Relaxed surfaces of Ge23Hg4 (Pm-3n)

Miller indices refer to the conventional cell with roughly a = 10.6 Å. A slab's termination, or an adsorbate's site, needn't be the most stable one. Unless it was free, the lattice is the bulk crystal's, which may come from another functional.

A (221) slab (138 Ge and 24 Hg atoms), relaxed in r2SCAN with the first 66 atoms held:
162
Lattice="15.0901 0 0 7.545 22.6351 0 0 0 25.9446" pbc="T T F"
Ge 9.864 7.956 10.799
Hg 3.773 3.773 10.861
Ge 11.318 3.773 10.861
Ge 17.409 22.224 10.924
Ge 10.322 15.754 11.096
Ge 19.858 15.754 11.096
Ge 6.114 6.476 11.218
Ge 18.297 12.098 11.321
Ge 7.545 8.471 11.467
Ge 6.657 14.217 11.495
Ge 7.545 2.777 11.565
Ge 14.202 19.839 11.598
Ge 12.771 10.618 11.74
Ge 1.886 0.629 11.751
Hg 13.204 0.629 11.751
Ge 9.864 1.957 11.761
Ge 5.659 11.946 11.751
Hg 9.431 11.946 11.751
Hg 7.545 17.605 11.751
Ge 15.09 9.798 11.936
Ge 15.978 15.371 11.903
Ge 15.09 4.104 12.034
Ge 8.433 20.993 12.006
Ge 4.338 0.477 12.18
Ge 16.521 6.099 12.283
Ge 10.322 19.457 12.405
Ge 19.858 19.457 12.405
Hg 3.773 8.803 12.64
Ge 11.318 8.803 12.64
Ge 12.771 12.986 12.577
Ge 12.771 4.619 12.702
Ge 12.313 20.784 12.874
Ge 17.867 20.784 12.874
Ge 16.521 11.506 12.996
Ge 19.428 17.128 13.1
Ge 15.09 13.501 13.245
Ge 15.09 7.807 13.344
Ge 15.978 19.247 13.273
Ge 0.888 2.234 13.377
Hg 7.545 0 13.529
Ge 5.659 5.659 13.529
Hg 9.431 5.659 13.529
Ge 12.771 6.987 13.539
Ge 9.864 15.648 13.518
Hg 13.204 16.976 13.529
Ge 16.976 16.976 13.529
Ge 7.545 14.828 13.714
Ge 21.747 20.401 13.681
Ge 6.657 3.388 13.785
Ge 7.545 9.134 13.813
Ge 3.207 5.507 13.958
Ge 6.114 11.129 14.062
Ge 4.768 1.851 14.184
Ge 10.322 1.851 14.184
Ge 11.318 13.833 14.418
Hg 18.863 13.833 14.418
Ge 9.864 18.016 14.356
Ge 9.864 9.649 14.48
Ge 2.777 3.179 14.653
Ge 12.313 3.179 14.653
Ge 6.114 16.536 14.774
Ge 18.297 22.158 14.878
Ge 7.545 18.531 15.024
Ge 14.202 1.642 15.051
Ge 7.545 12.837 15.122
Ge 6.657 7.264 15.155
Ge 2.65 4.463 6.649
Ge 6.977 4.222 7.688
Hg 7.694 7.412 7.772
Ge 4.69 5.201 7.915
Ge 22.578 22.487 8.129
Hg 9.372 1.94 8.21
Ge 3.065 2.578 8.199
Hg 5.179 13.166 8.326
Ge 5.472 2.311 8.365
Ge 12.162 13.121 8.375
Ge 9.303 18.952 8.441
Ge 10.37 9.004 8.528
Ge 4.89 9.379 8.459
Ge 16.421 5.096 8.621
Ge 9.677 12.99 8.741
Ge 12.568 3.111 8.774
Ge 7.87 17.014 8.924
Hg 11.293 21.518 8.943
Ge 18.673 21.509 8.853
Ge 12.88 0.637 9.033
Ge 8.763 10.831 9.145
Hg 15.335 12.759 9.309
Ge 1.23 1.471 9.478
Ge 4.414 7.117 9.545
Ge 11.764 10.884 9.458
Ge 15.84 9.133 9.622
Ge 20.653 17.496 9.588
Ge 7.641 20.515 9.646
Ge 14.886 3.495 9.657
Hg 13.25 6.931 9.836
Ge 18.069 10.128 9.835
Ge 8.427 14.788 9.859
Hg 17.069 18.253 9.894
Ge 13.227 18.237 10.019
Ge 20.309 19.9 9.988
Ge 7.499 4.756 10.133
Ge 17.087 6.988 10.057
Ge 6.553 10.257 10.132
Ge 17.781 14.416 10.373
Ge 10.738 18.117 10.354
Ge 5.986 1.193 10.493
Ge 12.284 14.345 10.588
Ge 9.667 5.53 10.883
Ge 15.029 21.996 10.948
Ge 13.862 16.165 10.977
Ge 9.697 12.055 14.387
Hg 9.391 21.931 15.101
Hg 15.097 5.042 15.195
Ge 17.089 10.632 15.221
Ge 12.722 20.617 15.323
Ge 20.788 22.003 15.288
Hg 13.273 10.837 15.421
Ge 8.474 2.912 15.461
Ge 16.014 8.408 15.598
Ge 14.891 14.147 15.618
Ge 15.021 19.635 15.554
Ge 4.413 10.376 15.694
Ge 16.362 16.181 15.822
Ge 3.02 7.056 15.933
Ge 8.702 6.279 16.03
Ge 12.442 6.989 16.063
Ge 5.036 0.351 16.156
Ge 12.948 16.927 16.211
Ge 11.302 18.767 16.242
Ge 16.336 21.593 16.198
Ge 7.42 0.857 16.254
Ge 10.257 8.075 16.261
Hg 18.926 18.84 16.412
Ge 11.68 4.631 16.597
Ge 12.521 14.469 16.554
Ge 16.436 12.534 16.656
Ge 5.039 8.209 16.873
Ge 18.309 15.092 16.994
Ge 5.655 15.628 17.017
Ge 2.361 2.8 17.067
Ge 4.732 12.295 17.249
Ge 15.041 17.792 17.198
Ge 15.097 2.058 17.349
Hg 5.656 4.315 17.274
Ge 9.255 4.31 17.414
Ge 2.266 5.253 17.434
Ge 14.201 8.28 17.376
Ge 7.625 18.966 17.435
Hg 7.968 9.845 17.51
Ge 6.896 13.416 17.464
Ge 21.777 21.245 17.469
Hg 9.267 15.847 17.699
Ge 13.71 4.03 17.793
Hg 11.343 1.291 17.9
Ge 15.09 6.033 17.907
Ge 9.607 21.892 17.877
Ge 3.782 1.053 18.205
Ge 9.944 19.465 18.254
Ge 17.877 13.189 18.51
Ge 6.926 16.959 18.744
Ge 15.11 0.218 19.034
